Relaxed structures from a DFT study of an adlayer of Cp on Mo/N-terminated β-Mo2N(001)

They can include metastable forms and reference structures, such as a clean host or a free molecule. Learned potentials proposed many of the starting structures, and made any amorphous part.

A slab (C35H35Mo108N54), relaxed in rev-vdW-DF2 with the first 108 atoms held:
232
Lattice="12.7318 0 0 0 12.7318 0 0 0 27.5" pbc="T T F"
Mo 2.132 0 6
Mo 6.376 0 6
Mo 10.62 0 6
Mo 2.132 4.244 6
Mo 6.376 4.244 6
Mo 10.62 4.244 6
Mo 2.132 8.488 6
Mo 6.376 8.488 6
Mo 10.62 8.488 6
N 0.01 0 6.094
N 4.254 0 6.094
N 8.498 0 6.094
N 0.01 4.244 6.094
N 4.254 4.244 6.094
N 8.498 4.244 6.094
N 0.01 8.488 6.094
N 4.254 8.488 6.094
N 8.498 8.488 6.094
Mo 0.01 2.122 6.189
Mo 4.254 2.122 6.189
Mo 8.498 2.122 6.189
Mo 0.01 6.366 6.189
Mo 4.254 6.366 6.189
Mo 8.498 6.366 6.189
Mo 0.01 10.61 6.189
Mo 4.254 10.61 6.189
Mo 8.498 10.61 6.189
Mo 2.132 2.122 7.997
Mo 6.376 2.122 7.997
Mo 10.62 2.122 7.997
Mo 2.132 6.366 7.997
Mo 6.376 6.366 7.997
Mo 10.62 6.366 7.997
Mo 2.132 10.61 7.997
Mo 6.376 10.61 7.997
Mo 10.62 10.61 7.997
N 2.132 0 8.091
N 6.376 0 8.091
N 10.62 0 8.091
N 2.132 4.244 8.091
N 6.376 4.244 8.091
N 10.62 4.244 8.091
N 2.132 8.488 8.091
N 6.376 8.488 8.091
N 10.62 8.488 8.091
Mo 0.01 0 8.185
Mo 4.254 0 8.185
Mo 8.498 0 8.185
Mo 0.01 4.244 8.185
Mo 4.254 4.244 8.185
Mo 8.498 4.244 8.185
Mo 0.01 8.488 8.185
Mo 4.254 8.488 8.185
Mo 8.498 8.488 8.185
Mo 0.01 2.122 9.993
Mo 4.254 2.122 9.993
Mo 8.498 2.122 9.993
Mo 0.01 6.366 9.993
Mo 4.254 6.366 9.993
Mo 8.498 6.366 9.993
Mo 0.01 10.61 9.993
Mo 4.254 10.61 9.993
Mo 8.498 10.61 9.993
N 2.132 2.122 10.088
N 6.376 2.122 10.088
N 10.62 2.122 10.088
N 2.132 6.366 10.088
N 6.376 6.366 10.088
N 10.62 6.366 10.088
N 2.132 10.61 10.088
N 6.376 10.61 10.088
N 10.62 10.61 10.088
Mo 2.132 0 10.182
Mo 6.376 0 10.182
Mo 10.62 0 10.182
Mo 2.132 4.244 10.182
Mo 6.376 4.244 10.182
Mo 10.62 4.244 10.182
Mo 2.132 8.488 10.182
Mo 6.376 8.488 10.182
Mo 10.62 8.488 10.182
Mo 0.01 0 11.99
Mo 4.254 0 11.99
Mo 8.498 0 11.99
Mo 0.01 4.244 11.99
Mo 4.254 4.244 11.99
Mo 8.498 4.244 11.99
Mo 0.01 8.488 11.99
Mo 4.254 8.488 11.99
Mo 8.498 8.488 11.99
N 0.01 2.122 12.084
N 4.254 2.122 12.084
N 8.498 2.122 12.084
N 0.01 6.366 12.084
N 4.254 6.366 12.084
N 8.498 6.366 12.084
N 0.01 10.61 12.084
N 4.254 10.61 12.084
N 8.498 10.61 12.084
Mo 2.132 2.122 12.178
Mo 6.376 2.122 12.178
Mo 10.62 2.122 12.178
Mo 2.132 6.366 12.178
Mo 6.376 6.366 12.178
Mo 10.62 6.366 12.178
Mo 2.132 10.61 12.178
Mo 6.376 10.61 12.178
Mo 10.62 10.61 12.178
N 8.505 0.018 14.023
N 4.274 4.23 14.026
N 8.503 4.24 14.039
N 0.011 4.261 14.01
N 4.236 8.483 14.024
N 8.492 8.526 14.021
N 12.729 8.495 14.045
N 0.024 12.722 14.041
N 4.256 12.723 14.039
Mo 10.641 0.002 14.084
Mo 6.383 4.202 14.146
Mo 2.136 4.265 14.086
Mo 10.606 4.272 14.094
Mo 6.366 8.496 14.056
Mo 6.386 0.002 14.152
Mo 0.017 2.119 14.22
Mo 0.013 6.398 14.232
Mo 8.505 6.371 14.225
Mo 2.144 8.474 14.17
Mo 10.625 8.491 14.169
Mo 2.138 12.688 14.153
Mo 4.316 2.121 14.267
Mo 8.461 2.126 14.264
Mo 4.202 6.359 14.261
Mo 0.04 10.619 14.267
Mo 4.272 10.614 14.262
Mo 8.568 10.632 14.274
Mo 2.042 2.127 15.912
Mo 6.45 6.347 15.932
Mo 6.328 2.093 16.024
Mo 10.703 2.134 16.032
Mo 12.689 4.206 16.013
Mo 2.108 6.334 15.987
Mo 8.598 8.37 16.043
Mo 6.346 10.55 16.014
Mo 2.062 10.571 16.048
Mo 10.54 10.675 16.029
Mo 8.525 0.032 16.058
Mo 4.319 0.081 16.101
Mo 0.086 0.189 16.128
Mo 4.152 4.34 16.089
Mo 8.413 4.369 16.124
Mo 10.529 6.366 16.067
N 6.466 8.437 16.119
Mo 0.105 8.584 16.131
Mo 4.344 8.551 16.104
N 10.656 0.029 16.16
N 2.065 4.211 16.168
N 6.267 4.2 16.237
N 10.543 4.281 16.165
N 2.235 8.443 16.273
N 10.73 8.548 16.269
N 2.22 12.693 16.255
N 6.432 12.685 16.259
C 12.242 2.797 17.732
H 9.068 10.036 17.706
C 0.653 1.858 17.755
C 7.892 5.89 17.765
C 8.954 6.92 17.767
H 12.346 10.853 17.847
H 1.661 2.273 18.033
H 6.835 6.212 18
C 0.419 10.129 18.004
H 4.039 10.538 18.032
H 3.45 1.583 18.065
H 5.585 3.072 18.113
H 12.394 3.855 18.093
H 8.675 7.955 18.131
C 4.882 9.857 18.055
H 7.961 12.406 18.083
H 2.514 7.113 18.212
C 4.425 1.163 18.313
C 5.631 1.995 18.304
C 11.093 2.077 18.308
C 2.521 6.024 18.276
C 6.234 10.317 18.318
C 9.625 10.812 18.273
C 3.732 5.22 18.436
H 4.734 5.653 18.413
C 10.114 6.314 18.438
C 0.202 0.66 18.453
C 8.41 4.723 18.488
C 4.787 8.493 18.496
C 0.149 8.82 18.546
C 1.721 10.528 18.504
H 2.104 11.545 18.514
H 11.884 8.395 18.593
H 6.416 11.359 18.563
C 8.832 11.985 18.616
H 10.185 2.533 18.698
C 11.588 0.829 18.774
H 3.857 8.014 18.776
H 7.799 3.926 18.91
C 9.718 5.05 18.917
H 10.955 6.864 18.856
H 0.834 12.645 18.917
C 1.48 5.345 18.965
H 0.46 5.717 19.057
C 6.881 9.26 19.063
C 3.371 4.108 19.239
C 6.029 8.18 19.154
H 11.014 0.104 19.335
C 4.593 0.206 19.343
C 6.479 1.482 19.317
C 1.995 4.175 19.536
H 10.344 4.416 19.544
C 1.183 8.527 19.485
H 7.853 9.356 19.548
C 2.118 9.55 19.462
C 10.243 10.404 19.52
H 7.461 1.882 19.567
H 4.052 3.352 19.62
H 3.867 12.183 19.642
H 6.223 7.262 19.71
H 10.873 9.536 19.67
C 5.854 0.39 19.938
C 9.018 12.279 19.96
H 1.439 3.448 20.128
H 1.218 7.658 20.137
H 3.004 9.611 20.09
H 8.582 0.373 20.515
C 9.891 11.296 20.517
H 6.277 12.5 20.724
H 10.222 11.261 21.554

A slab (C35H35Mo108N54), relaxed in rev-vdW-DF2 with the first 108 atoms held:
232
Lattice="12.7318 0 0 0 12.7318 0 0 0 27.5" pbc="T T F"
Mo 2.132 0 6
Mo 6.376 0 6
Mo 10.62 0 6
Mo 2.132 4.244 6
Mo 6.376 4.244 6
Mo 10.62 4.244 6
Mo 2.132 8.488 6
Mo 6.376 8.488 6
Mo 10.62 8.488 6
N 0.01 0 6.094
N 4.254 0 6.094
N 8.498 0 6.094
N 0.01 4.244 6.094
N 4.254 4.244 6.094
N 8.498 4.244 6.094
N 0.01 8.488 6.094
N 4.254 8.488 6.094
N 8.498 8.488 6.094
Mo 0.01 2.122 6.189
Mo 4.254 2.122 6.189
Mo 8.498 2.122 6.189
Mo 0.01 6.366 6.189
Mo 4.254 6.366 6.189
Mo 8.498 6.366 6.189
Mo 0.01 10.61 6.189
Mo 4.254 10.61 6.189
Mo 8.498 10.61 6.189
Mo 2.132 2.122 7.997
Mo 6.376 2.122 7.997
Mo 10.62 2.122 7.997
Mo 2.132 6.366 7.997
Mo 6.376 6.366 7.997
Mo 10.62 6.366 7.997
Mo 2.132 10.61 7.997
Mo 6.376 10.61 7.997
Mo 10.62 10.61 7.997
N 2.132 0 8.091
N 6.376 0 8.091
N 10.62 0 8.091
N 2.132 4.244 8.091
N 6.376 4.244 8.091
N 10.62 4.244 8.091
N 2.132 8.488 8.091
N 6.376 8.488 8.091
N 10.62 8.488 8.091
Mo 0.01 0 8.185
Mo 4.254 0 8.185
Mo 8.498 0 8.185
Mo 0.01 4.244 8.185
Mo 4.254 4.244 8.185
Mo 8.498 4.244 8.185
Mo 0.01 8.488 8.185
Mo 4.254 8.488 8.185
Mo 8.498 8.488 8.185
Mo 0.01 2.122 9.993
Mo 4.254 2.122 9.993
Mo 8.498 2.122 9.993
Mo 0.01 6.366 9.993
Mo 4.254 6.366 9.993
Mo 8.498 6.366 9.993
Mo 0.01 10.61 9.993
Mo 4.254 10.61 9.993
Mo 8.498 10.61 9.993
N 2.132 2.122 10.088
N 6.376 2.122 10.088
N 10.62 2.122 10.088
N 2.132 6.366 10.088
N 6.376 6.366 10.088
N 10.62 6.366 10.088
N 2.132 10.61 10.088
N 6.376 10.61 10.088
N 10.62 10.61 10.088
Mo 2.132 0 10.182
Mo 6.376 0 10.182
Mo 10.62 0 10.182
Mo 2.132 4.244 10.182
Mo 6.376 4.244 10.182
Mo 10.62 4.244 10.182
Mo 2.132 8.488 10.182
Mo 6.376 8.488 10.182
Mo 10.62 8.488 10.182
Mo 0.01 0 11.99
Mo 4.254 0 11.99
Mo 8.498 0 11.99
Mo 0.01 4.244 11.99
Mo 4.254 4.244 11.99
Mo 8.498 4.244 11.99
Mo 0.01 8.488 11.99
Mo 4.254 8.488 11.99
Mo 8.498 8.488 11.99
N 0.01 2.122 12.084
N 4.254 2.122 12.084
N 8.498 2.122 12.084
N 0.01 6.366 12.084
N 4.254 6.366 12.084
N 8.498 6.366 12.084
N 0.01 10.61 12.084
N 4.254 10.61 12.084
N 8.498 10.61 12.084
Mo 2.132 2.122 12.178
Mo 6.376 2.122 12.178
Mo 10.62 2.122 12.178
Mo 2.132 6.366 12.178
Mo 6.376 6.366 12.178
Mo 10.62 6.366 12.178
Mo 2.132 10.61 12.178
Mo 6.376 10.61 12.178
Mo 10.62 10.61 12.178
N 8.498 0.019 14.022
N 4.276 4.229 14.028
N 8.504 4.242 14.037
N 0.013 4.26 14.012
N 0.001 8.505 14.045
N 4.234 8.484 14.025
N 8.493 8.526 14.023
N 0.025 12.73 14.022
N 4.26 12.721 14.04
Mo 10.627 0.001 14.065
Mo 6.385 4.206 14.144
Mo 2.139 4.255 14.086
Mo 10.606 4.279 14.079
Mo 6.365 8.5 14.066
Mo 0.04 2.109 14.244
Mo 0.013 6.405 14.236
Mo 8.505 6.368 14.224
Mo 2.14 8.48 14.176
Mo 10.628 8.493 14.167
Mo 2.146 12.698 14.15
Mo 6.386 12.727 14.161
Mo 4.302 2.124 14.27
Mo 8.471 2.125 14.266
Mo 4.201 6.364 14.262
Mo 0.024 10.632 14.274
Mo 4.278 10.615 14.268
Mo 8.55 10.634 14.278
Mo 2.021 2.128 15.948
Mo 6.457 6.344 15.933
Mo 6.315 2.094 16.024
Mo 10.717 2.14 15.991
Mo 12.716 4.232 16.02
Mo 2.104 6.342 15.995
Mo 8.594 8.364 16.044
Mo 6.346 10.554 16.024
Mo 10.521 10.657 16.013
Mo 8.522 0.041 16.073
N 10.632 0.021 16.129
Mo 0.037 0.064 16.084
Mo 4.288 0.097 16.106
Mo 4.16 4.371 16.089
Mo 8.423 4.361 16.123
Mo 10.537 6.355 16.06
N 6.465 8.436 16.129
Mo 0.093 8.589 16.143
Mo 4.348 8.558 16.109
Mo 2.055 10.572 16.057
N 2.081 4.219 16.168
N 6.275 4.2 16.234
N 10.56 4.269 16.152
N 2.185 12.699 16.242
N 2.231 8.447 16.278
N 10.722 8.544 16.263
N 6.409 12.686 16.268
C 12.346 2.946 17.847
C 7.901 5.886 17.766
C 8.968 6.909 17.768
H 9.063 10.03 17.816
H 12.389 10.957 17.85
C 0.89 2.219 17.966
H 6.848 6.214 18.006
C 0.437 10.207 17.999
H 4.062 10.566 18.044
H 3.362 1.551 18.15
H 5.46 3.088 18.08
H 2.509 7.093 18.134
H 8.696 7.944 18.136
C 4.894 9.872 18.07
H 7.91 12.37 18.072
C 11.244 2.042 18.184
H 12.285 4.021 18.159
C 4.361 1.159 18.344
C 5.547 2.016 18.274
H 4.787 5.737 18.313
C 2.562 6.012 18.304
C 6.253 10.306 18.342
C 9.602 10.85 18.318
C 0.526 0.885 18.399
H 1.733 2.756 18.426
C 10.131 6.292 18.427
C 11.88 0.771 18.489
C 8.415 4.712 18.477
C 3.811 5.268 18.454
C 4.773 8.505 18.494
C 0.096 8.891 18.505
C 1.743 10.535 18.526
C 8.882 12.099 18.521
H 11.799 8.549 18.58
H 6.452 11.343 18.595
H 2.175 11.53 18.558
H 10.324 2.346 18.688
H 1.226 0.149 18.772
H 10.984 6.835 18.832
H 3.833 8.041 18.766
H 7.801 3.918 18.898
C 9.73 5.023 18.894
H 11.362 12.627 18.859
C 1.607 5.389 19.143
C 6.878 9.23 19.079
C 6.458 1.526 19.241
C 6.006 8.164 19.156
H 0.574 5.716 19.259
C 4.609 0.206 19.364
H 7.44 1.951 19.435
C 3.565 4.259 19.423
H 10.356 4.368 19.501
C 1.106 8.542 19.458
C 2.085 9.52 19.468
H 7.848 9.304 19.57
C 10.3 10.599 19.552
H 6.18 7.237 19.704
H 3.918 12.168 19.704
H 4.298 3.562 19.821
C 2.219 4.327 19.826
H 10.909 9.734 19.785
C 9.201 12.584 19.793
C 5.896 0.419 19.892
H 1.096 7.665 20.098
H 2.963 9.532 20.109
H 8.836 0.766 20.253
C 10.068 11.655 20.426
H 1.74 3.672 20.553
H 6.379 12.542 20.654
H 10.49 11.761 21.424

A slab (C45H45Mo108N54), relaxed in rev-vdW-DF2 with the first 108 atoms held:
252
Lattice="12.7318 0 0 0 12.7318 0 0 0 27.5" pbc="T T F"
Mo 2.132 0 6
Mo 6.376 0 6
Mo 10.62 0 6
Mo 2.132 4.244 6
Mo 6.376 4.244 6
Mo 10.62 4.244 6
Mo 2.132 8.488 6
Mo 6.376 8.488 6
Mo 10.62 8.488 6
N 0.01 0 6.094
N 4.254 0 6.094
N 8.498 0 6.094
N 0.01 4.244 6.094
N 4.254 4.244 6.094
N 8.498 4.244 6.094
N 0.01 8.488 6.094
N 4.254 8.488 6.094
N 8.498 8.488 6.094
Mo 0.01 2.122 6.189
Mo 4.254 2.122 6.189
Mo 8.498 2.122 6.189
Mo 0.01 6.366 6.189
Mo 4.254 6.366 6.189
Mo 8.498 6.366 6.189
Mo 0.01 10.61 6.189
Mo 4.254 10.61 6.189
Mo 8.498 10.61 6.189
Mo 2.132 2.122 7.997
Mo 6.376 2.122 7.997
Mo 10.62 2.122 7.997
Mo 2.132 6.366 7.997
Mo 6.376 6.366 7.997
Mo 10.62 6.366 7.997
Mo 2.132 10.61 7.997
Mo 6.376 10.61 7.997
Mo 10.62 10.61 7.997
N 2.132 0 8.091
N 6.376 0 8.091
N 10.62 0 8.091
N 2.132 4.244 8.091
N 6.376 4.244 8.091
N 10.62 4.244 8.091
N 2.132 8.488 8.091
N 6.376 8.488 8.091
N 10.62 8.488 8.091
Mo 0.01 0 8.185
Mo 4.254 0 8.185
Mo 8.498 0 8.185
Mo 0.01 4.244 8.185
Mo 4.254 4.244 8.185
Mo 8.498 4.244 8.185
Mo 0.01 8.488 8.185
Mo 4.254 8.488 8.185
Mo 8.498 8.488 8.185
Mo 0.01 2.122 9.993
Mo 4.254 2.122 9.993
Mo 8.498 2.122 9.993
Mo 0.01 6.366 9.993
Mo 4.254 6.366 9.993
Mo 8.498 6.366 9.993
Mo 0.01 10.61 9.993
Mo 4.254 10.61 9.993
Mo 8.498 10.61 9.993
N 2.132 2.122 10.088
N 6.376 2.122 10.088
N 10.62 2.122 10.088
N 2.132 6.366 10.088
N 6.376 6.366 10.088
N 10.62 6.366 10.088
N 2.132 10.61 10.088
N 6.376 10.61 10.088
N 10.62 10.61 10.088
Mo 2.132 0 10.182
Mo 6.376 0 10.182
Mo 10.62 0 10.182
Mo 2.132 4.244 10.182
Mo 6.376 4.244 10.182
Mo 10.62 4.244 10.182
Mo 2.132 8.488 10.182
Mo 6.376 8.488 10.182
Mo 10.62 8.488 10.182
Mo 0.01 0 11.99
Mo 4.254 0 11.99
Mo 8.498 0 11.99
Mo 0.01 4.244 11.99
Mo 4.254 4.244 11.99
Mo 8.498 4.244 11.99
Mo 0.01 8.488 11.99
Mo 4.254 8.488 11.99
Mo 8.498 8.488 11.99
N 0.01 2.122 12.084
N 4.254 2.122 12.084
N 8.498 2.122 12.084
N 0.01 6.366 12.084
N 4.254 6.366 12.084
N 8.498 6.366 12.084
N 0.01 10.61 12.084
N 4.254 10.61 12.084
N 8.498 10.61 12.084
Mo 2.132 2.122 12.178
Mo 6.376 2.122 12.178
Mo 10.62 2.122 12.178
Mo 2.132 6.366 12.178
Mo 6.376 6.366 12.178
Mo 10.62 6.366 12.178
Mo 2.132 10.61 12.178
Mo 6.376 10.61 12.178
Mo 10.62 10.61 12.178
N 0.009 0.011 14.028
N 4.246 4.227 14.033
N 8.491 4.237 14.016
N 0.004 4.261 14.021
N 0.013 8.501 14.014
N 4.258 8.472 14.021
Mo 10.616 8.507 14.031
N 4.254 12.706 14.01
Mo 6.361 -0.001 14.134
N 8.505 0.01 14.091
Mo 2.116 4.249 14.14
Mo 10.617 4.227 14.133
Mo 6.365 4.25 14.141
Mo 2.111 8.467 14.12
N 8.499 8.49 14.06
Mo 2.12 12.717 14.077
Mo 10.625 0.01 14.181
Mo 12.722 2.122 14.247
Mo 4.197 6.379 14.249
Mo 8.492 6.378 14.234
Mo 6.378 8.494 14.178
Mo 0.005 10.591 14.236
Mo 8.474 10.62 14.239
Mo 4.238 2.106 14.273
Mo 8.474 2.147 14.259
Mo 12.721 6.367 14.256
Mo 4.199 10.6 14.265
Mo 10.657 6.421 15.931
Mo 2.181 2.061 15.99
Mo 6.389 2.134 15.986
Mo 10.705 2.139 16.019
Mo 2.224 6.326 16.022
Mo 6.447 6.383 15.995
Mo 2.192 10.568 15.977
Mo 10.726 10.602 15.982
Mo 6.464 10.656 15.984
Mo 4.184 0.049 16.084
Mo 12.667 4.136 16.113
Mo 4.185 4.345 16.106
Mo 8.423 4.384 16.105
Mo 12.699 8.371 16.077
Mo 8.33 8.496 16.136
N 10.537 8.522 16.098
Mo 4.186 8.571 16.11
Mo 12.632 12.591 16.114
N 2.04 12.679 16.148
N 6.264 0.026 16.221
N 2.056 4.197 16.227
N 6.293 4.264 16.232
N 10.542 4.281 16.215
N 2.062 8.447 16.213
Mo 8.378 12.723 16.158
N 10.515 0.015 16.287
N 6.247 8.523 16.282
H 0.343 1.716 17.712
H 4.657 6.628 17.706
H 8.749 7.1 17.7
H 0.54 10.123 17.666
H 8.934 1.842 17.805
C 7.958 6.318 17.806
C 7.847 10.86 17.846
C 12.481 10.879 17.795
H 8.716 11.585 17.816
C 12.33 2.508 17.857
C 3.851 5.912 17.887
H 0.495 6.736 17.888
H 2.912 11.255 17.944
H 4.854 1.05 17.973
H 3.002 2.742 17.988
H 6.787 3.128 17.95
H 10.971 5.693 17.952
H 4.981 9.839 18.003
C 3.855 0.726 18.323
C 8.092 1.399 18.344
C 2.781 1.714 18.328
C 6.809 2.092 18.321
C 8.451 5.028 18.337
C 11.073 6.741 18.283
C 12.399 7.33 18.294
H 9.371 9.255 18.291
C 4.041 9.352 18.309
C 8.322 9.528 18.304
C 11.187 10.437 18.275
C 11.024 2.187 18.385
C 12.723 3.778 18.423
H 9.504 4.763 18.4
C 2.592 6.399 18.419
H 2.332 7.452 18.424
H 11.003 9.374 18.353
C 2.88 10.237 18.376
H 10.668 1.164 18.456
H 1.032 4.075 18.52
C 4.134 4.654 18.535
C 6.766 6.619 18.545
H 6.282 7.588 18.524
C 0.058 12.116 18.462
H 5.12 4.204 18.588
H 1.069 12.497 18.573
C 6.758 11.208 18.716
H 6.216 12.143 18.674
C 10.805 11.333 19.324
C 10.718 3.176 19.372
C 11.733 4.115 19.405
C 11.761 12.326 19.441
C 7.619 4.712 19.452
C 2.23 5.524 19.484
C 10.423 7.139 19.477
C 12.525 8.015 19.537
C 7.586 9.233 19.485
C 3.77 0.015 19.552
C 8.228 0.83 19.634
C 2.076 1.538 19.55
C 6.217 1.898 19.603
C 3.148 4.487 19.554
C 6.605 5.652 19.567
C 4.059 8.646 19.565
C 2.253 10.034 19.612
C 6.643 10.232 19.721
H 9.438 6.819 19.813
H 1.222 2.125 19.886
H 5.279 2.334 19.943
H 4.785 7.896 19.872
H 0.676 8.54 19.876
H 4.432 11.95 19.879
H 9.081 0.262 19.991
H 9.838 3.157 20.011
H 1.388 10.58 19.983
H 9.932 11.187 19.96
H 7.771 3.866 20.119
H 11.786 4.969 20.078
H 1.378 5.671 20.146
H 7.762 8.373 20.128
H 11.765 0.395 20.18
C 11.318 7.915 20.236
C 2.681 0.505 20.283
H 3.128 3.673 20.275
H 5.823 5.658 20.325
C 2.985 9.062 20.339
C 7.079 1.125 20.388
H 5.932 10.253 20.545
H 11.101 8.372 21.202
H 2.348 0.135 21.253
H 2.729 8.684 21.329
H 6.89 0.803 21.412

A slab (C45H45Mo108N54), relaxed in rev-vdW-DF2 with the first 108 atoms held:
252
Lattice="12.7318 0 0 0 12.7318 0 0 0 27.5" pbc="T T F"
Mo 2.132 0 6
Mo 6.376 0 6
Mo 10.62 0 6
Mo 2.132 4.244 6
Mo 6.376 4.244 6
Mo 10.62 4.244 6
Mo 2.132 8.488 6
Mo 6.376 8.488 6
Mo 10.62 8.488 6
N 0.01 0 6.094
N 4.254 0 6.094
N 8.498 0 6.094
N 0.01 4.244 6.094
N 4.254 4.244 6.094
N 8.498 4.244 6.094
N 0.01 8.488 6.094
N 4.254 8.488 6.094
N 8.498 8.488 6.094
Mo 0.01 2.122 6.189
Mo 4.254 2.122 6.189
Mo 8.498 2.122 6.189
Mo 0.01 6.366 6.189
Mo 4.254 6.366 6.189
Mo 8.498 6.366 6.189
Mo 0.01 10.61 6.189
Mo 4.254 10.61 6.189
Mo 8.498 10.61 6.189
Mo 2.132 2.122 7.997
Mo 6.376 2.122 7.997
Mo 10.62 2.122 7.997
Mo 2.132 6.366 7.997
Mo 6.376 6.366 7.997
Mo 10.62 6.366 7.997
Mo 2.132 10.61 7.997
Mo 6.376 10.61 7.997
Mo 10.62 10.61 7.997
N 2.132 0 8.091
N 6.376 0 8.091
N 10.62 0 8.091
N 2.132 4.244 8.091
N 6.376 4.244 8.091
N 10.62 4.244 8.091
N 2.132 8.488 8.091
N 6.376 8.488 8.091
N 10.62 8.488 8.091
Mo 0.01 0 8.185
Mo 4.254 0 8.185
Mo 8.498 0 8.185
Mo 0.01 4.244 8.185
Mo 4.254 4.244 8.185
Mo 8.498 4.244 8.185
Mo 0.01 8.488 8.185
Mo 4.254 8.488 8.185
Mo 8.498 8.488 8.185
Mo 0.01 2.122 9.993
Mo 4.254 2.122 9.993
Mo 8.498 2.122 9.993
Mo 0.01 6.366 9.993
Mo 4.254 6.366 9.993
Mo 8.498 6.366 9.993
Mo 0.01 10.61 9.993
Mo 4.254 10.61 9.993
Mo 8.498 10.61 9.993
N 2.132 2.122 10.088
N 6.376 2.122 10.088
N 10.62 2.122 10.088
N 2.132 6.366 10.088
N 6.376 6.366 10.088
N 10.62 6.366 10.088
N 2.132 10.61 10.088
N 6.376 10.61 10.088
N 10.62 10.61 10.088
Mo 2.132 0 10.182
Mo 6.376 0 10.182
Mo 10.62 0 10.182
Mo 2.132 4.244 10.182
Mo 6.376 4.244 10.182
Mo 10.62 4.244 10.182
Mo 2.132 8.488 10.182
Mo 6.376 8.488 10.182
Mo 10.62 8.488 10.182
Mo 0.01 0 11.99
Mo 4.254 0 11.99
Mo 8.498 0 11.99
Mo 0.01 4.244 11.99
Mo 4.254 4.244 11.99
Mo 8.498 4.244 11.99
Mo 0.01 8.488 11.99
Mo 4.254 8.488 11.99
Mo 8.498 8.488 11.99
N 0.01 2.122 12.084
N 4.254 2.122 12.084
N 8.498 2.122 12.084
N 0.01 6.366 12.084
N 4.254 6.366 12.084
N 8.498 6.366 12.084
N 0.01 10.61 12.084
N 4.254 10.61 12.084
N 8.498 10.61 12.084
Mo 2.132 2.122 12.178
Mo 6.376 2.122 12.178
Mo 10.62 2.122 12.178
Mo 2.132 6.366 12.178
Mo 6.376 6.366 12.178
Mo 10.62 6.366 12.178
Mo 2.132 10.61 12.178
Mo 6.376 10.61 12.178
Mo 10.62 10.61 12.178
N 0.009 0.011 14.029
N 4.246 4.227 14.033
N 8.492 4.238 14.018
N 0.004 4.261 14.021
N 0.014 8.501 14.014
N 4.258 8.473 14.021
Mo 10.616 8.507 14.033
N 4.254 12.706 14.01
N 8.505 0.009 14.09
Mo 2.116 4.25 14.139
Mo 10.618 4.226 14.134
Mo 6.365 4.251 14.141
Mo 2.112 8.467 14.12
N 8.498 8.489 14.058
Mo 2.121 12.717 14.078
Mo 6.36 12.731 14.131
Mo 10.625 0.01 14.183
Mo 12.722 2.122 14.247
Mo 4.198 6.379 14.25
Mo 8.492 6.379 14.235
Mo 6.377 8.495 14.177
Mo 0.006 10.592 14.236
Mo 8.476 10.62 14.238
Mo 4.238 2.106 14.273
Mo 8.475 2.147 14.258
Mo 12.721 6.367 14.256
Mo 4.2 10.601 14.265
Mo 10.657 6.421 15.932
Mo 2.181 2.061 15.989
Mo 6.391 2.135 15.984
Mo 10.706 2.139 16.02
Mo 2.225 6.326 16.022
Mo 6.447 6.384 15.996
Mo 2.192 10.569 15.978
Mo 10.728 10.602 15.982
Mo 6.464 10.657 15.985
Mo 4.184 0.05 16.083
Mo 12.667 4.137 16.113
Mo 4.185 4.345 16.105
Mo 8.423 4.386 16.105
Mo 12.698 8.371 16.077
Mo 8.333 8.5 16.135
N 10.537 8.521 16.099
Mo 4.187 8.572 16.11
Mo 12.632 12.592 16.114
N 2.041 12.68 16.148
N 6.266 0.028 16.218
N 2.057 4.197 16.226
N 6.293 4.264 16.232
N 10.541 4.281 16.216
N 2.063 8.448 16.213
Mo 8.382 12.725 16.159
N 10.516 0.015 16.288
N 6.25 8.524 16.282
H 0.346 1.719 17.712
H 4.657 6.628 17.705
H 8.75 7.097 17.697
H 0.548 10.126 17.666
H 8.938 1.851 17.803
C 7.961 6.314 17.808
C 7.852 10.858 17.843
C 12.488 10.881 17.794
H 8.719 11.585 17.813
C 12.332 2.509 17.857
H 6.785 3.126 17.948
C 3.852 5.912 17.886
H 0.495 6.732 17.887
H 2.914 11.255 17.946
H 4.853 1.054 17.97
H 2.998 2.743 17.988
H 10.969 5.693 17.954
H 4.981 9.835 18.001
C 3.856 0.729 18.323
C 8.097 1.396 18.334
C 2.781 1.715 18.33
C 6.815 2.091 18.319
C 8.452 5.026 18.343
C 11.073 6.741 18.284
C 12.4 7.328 18.293
C 4.041 9.349 18.309
H 9.377 9.258 18.295
C 8.327 9.528 18.304
C 11.194 10.436 18.272
C 11.027 2.187 18.387
C 12.724 3.78 18.424
H 9.503 4.757 18.403
C 2.593 6.398 18.419
H 2.332 7.45 18.424
H 11.012 9.373 18.35
C 2.882 10.237 18.378
H 10.671 1.163 18.456
H 1.033 4.077 18.52
C 4.135 4.654 18.534
C 6.767 6.619 18.543
H 6.286 7.589 18.521
C 0.062 12.117 18.463
H 5.123 4.205 18.587
H 1.072 12.503 18.572
C 6.758 11.204 18.708
H 6.217 12.14 18.665
C 10.811 11.329 19.323
C 10.72 3.175 19.375
C 11.735 4.115 19.407
C 11.765 12.325 19.442
C 7.617 4.713 19.457
C 2.233 5.523 19.485
C 10.425 7.141 19.479
C 12.529 8.014 19.535
C 7.587 9.232 19.482
C 3.774 0.019 19.553
C 8.236 0.822 19.623
C 2.078 1.539 19.553
C 6.227 1.893 19.601
C 3.151 4.486 19.554
C 6.603 5.654 19.568
C 4.059 8.643 19.565
C 2.257 10.036 19.615
C 6.641 10.229 19.713
H 9.441 6.824 19.815
H 1.224 2.125 19.89
H 5.292 2.331 19.946
H 4.784 7.892 19.87
H 0.682 8.537 19.872
H 4.438 11.955 19.879
H 9.088 0.249 19.974
H 9.84 3.155 20.014
H 1.395 10.585 19.988
H 9.939 11.179 19.959
H 7.769 3.869 20.127
H 11.787 4.97 20.079
H 1.382 5.67 20.148
H 7.762 8.374 20.127
H 11.766 0.393 20.181
C 11.323 7.917 20.236
C 2.686 0.508 20.287
H 3.132 3.672 20.275
H 5.821 5.662 20.325
C 2.988 9.063 20.341
C 7.09 1.115 20.381
H 5.926 10.25 20.534
H 11.108 8.374 21.201
H 2.356 0.139 21.258
H 2.734 8.687 21.332
H 6.904 0.788 21.404
